Relaxed structures from a DFT study of these cases:
- solid Al(acac)3; molecular crystal, 4 formula units per primitive cell
- gaseous Al(acac)3; 4 formula units per primitive cell

They can include metastable forms, forms that only their symmetry keeps from distorting, and reference structures, such as a clean host or a free molecule. Many lattices were held, and may come from another functional.

The crystal (AlC15H21O6), relaxed in rev-vdW-DF2 with the lattice free:
{"group": "P2_1/c", "cell": {"a": 13.604, "b": 7.391, "c": 16.001, "beta": 99.22}, "sites": [["Al", "4e", 0.2389, 0.7252, 0.4688], ["C", "4e", 0.013, 0.7384, 0.0103], ["C", "4e", 0.0272, 0.6754, 0.4349], ["C", "4e", 0.0611, 0.1138, 0.1271], ["C", "4e", 0.0723, 0.6018, 0.1541], ["C", "4e", 0.092, 0.6806, 0.0717], ["C", "4e", 0.2034, 0.2178, 0.3335], ["C", "4e", 0.2317, 0.0235, 0.3512], ["C", "4e", 0.2738, 0.5797, 0.7924], ["C", "4e", 0.3057, 0.7402, 0.3069], ["C", "4e", 0.3308, 0.234, 0.5924], ["C", "4e", 0.3392, 0.0759, 0.0613], ["C", "4e", 0.3568, 0.6467, 0.2423], ["C", "4e", 0.4287, 0.52, 0.5813], ["C", "4e", 0.4392, 0.7029, 0.5603], ["C", "4e", 0.4629, 0.2036, 0.4131], ["H", "4e", 0.0021, 0.0405, 0.352], ["H", "4e", 0.0403, 0.5035, 0.6627], ["H", "4e", 0.0631, 0.2201, 0.4774], ["H", "4e", 0.0787, 0.7087, 0.2031], ["H", "4e", 0.0827, 0.2232, 0.1732], ["H", "4e", 0.1216, 0.23, 0.3193], ["H", "4e", 0.1253, 0.0813, 0.0959], ["H", "4e", 0.1298, 0.5008, 0.1767], ["H", "4e", 0.2271, 0.1983, 0.89], ["H", "4e", 0.2349, 0.2272, 0.7798], ["H", "4e", 0.2812, 0.2333, 0.6407], ["H", "4e", 0.2855, 0.5166, 0.7331], ["H", "4e", 0.2956, 0.1451, 0.5408], ["H", "4e", 0.3107, 0.6533, 0.179], ["H", "4e", 0.3724, 0.5051, 0.2606], ["H", "4e", 0.4025, 0.1988, 0.8944], ["H", "4e", 0.4034, 0.1779, 0.6206], ["H", "4e", 0.4275, 0.7163, 0.2378], ["H", "4e", 0.4449, 0.1158, 0.4642], ["H", "4e", 0.4681, 0.1137, 0.3588], ["H", "4e", 0.4938, 0.0504, 0.1148], ["O", "4e", 0.1131, 0.6477, 0.413], ["O", "4e", 0.1847, 0.6958, 0.0642], ["O", "4e", 0.2152, 0.5386, 0.923], ["O", "4e", 0.2596, 0.0091, 0.0172], ["O", "4e", 0.2956, 0.6489, 0.3735], ["O", "4e", 0.3679, 0.6995, 0.0212]]}

A free molecule (1 Al, 15 C, 21 H and 6 O atoms), relaxed in rev-vdW-DF2:
43
pbc="F F F"
H -2.967 -3.192 -0.13
H 3.731 -0.395 -2.225
H -0.766 3.587 2.357
H -1.439 -3.025 2.978
H -3.033 -3.364 2.225
H -2.719 -1.805 3.057
H -2.785 -1.522 -3.164
H -3.039 -3.167 -2.492
H -1.474 -2.708 -3.242
H 3.653 -2.552 0.49
H 4.239 -2.464 -1.204
H 2.78 -3.419 -0.781
H 1.659 1.99 -3.658
H 3.396 1.656 -3.349
H 2.499 2.86 -2.366
H 1.707 1.637 3.807
H 1.257 3.356 3.555
H 2.565 2.592 2.591
H -2.797 3.473 -0.451
H -2.826 3.984 1.269
H -3.648 2.479 0.74
O -0.887 -1.035 1.315
O -0.91 -0.904 -1.395
O 1.381 -1.298 -0.051
O 0.885 1.058 -1.3
O 0.936 0.901 1.379
O -1.398 1.276 0.048
C -2.226 -2.395 -0.098
C 2.8 -0.296 -1.67
C -0.575 2.691 1.768
C -1.76 -1.961 1.154
C -1.776 -1.846 -1.31
C 2.45 -1.308 -0.761
C 2.001 0.837 -1.894
C 0.606 1.97 2.008
C -1.519 2.308 0.802
C -2.282 -2.588 2.418
C -2.312 -2.356 -2.621
C 3.347 -2.5 -0.567
C 2.432 1.889 -2.88
C 1.581 2.433 3.057
C -2.767 3.123 0.593
Al 0.001 0 -0.001

A free molecule (1 Al, 15 C, 21 H and 6 O atoms), relaxed in rev-vdW-DF2:
43
pbc="F F F"
H -2.977 -3.176 -0.151
H 3.694 -0.415 -2.271
H -0.713 3.575 2.411
H -3.036 -3.375 2.202
H -2.714 -1.828 3.054
H -1.437 -3.049 2.95
H -1.498 -2.661 -3.257
H -2.8 -1.466 -3.17
H -3.066 -3.114 -2.511
H 3.612 -2.609 0.421
H 4.186 -2.501 -1.276
H 2.715 -3.439 -0.857
H 3.379 1.656 -3.361
H 2.507 2.863 -2.357
H 1.644 2.015 -3.647
H 1.743 1.58 3.824
H 1.317 3.307 3.591
H 2.609 2.535 2.613
H -3.617 2.519 0.795
H -2.76 3.52 -0.384
H -2.776 4.007 1.343
O -0.894 -1.034 1.313
O -0.929 -0.868 -1.395
O 1.362 -1.305 -0.071
O 0.886 1.073 -1.286
O 0.953 0.882 1.39
O -1.387 1.298 0.081
C -2.236 -2.378 -0.112
C 2.772 -0.308 -1.7
C -0.535 2.684 1.81
C -1.766 -1.96 1.144
C -1.794 -1.813 -1.319
C 2.419 -1.325 -0.797
C 1.989 0.841 -1.898
C 0.639 1.947 2.034
C -1.49 2.323 0.846
C -2.282 -2.603 2.402
C -2.334 -2.307 -2.633
C 3.299 -2.534 -0.631
C 2.423 1.897 -2.879
C 1.625 2.385 3.082
C -2.729 3.155 0.654
Al -0.002 0.008 0.006
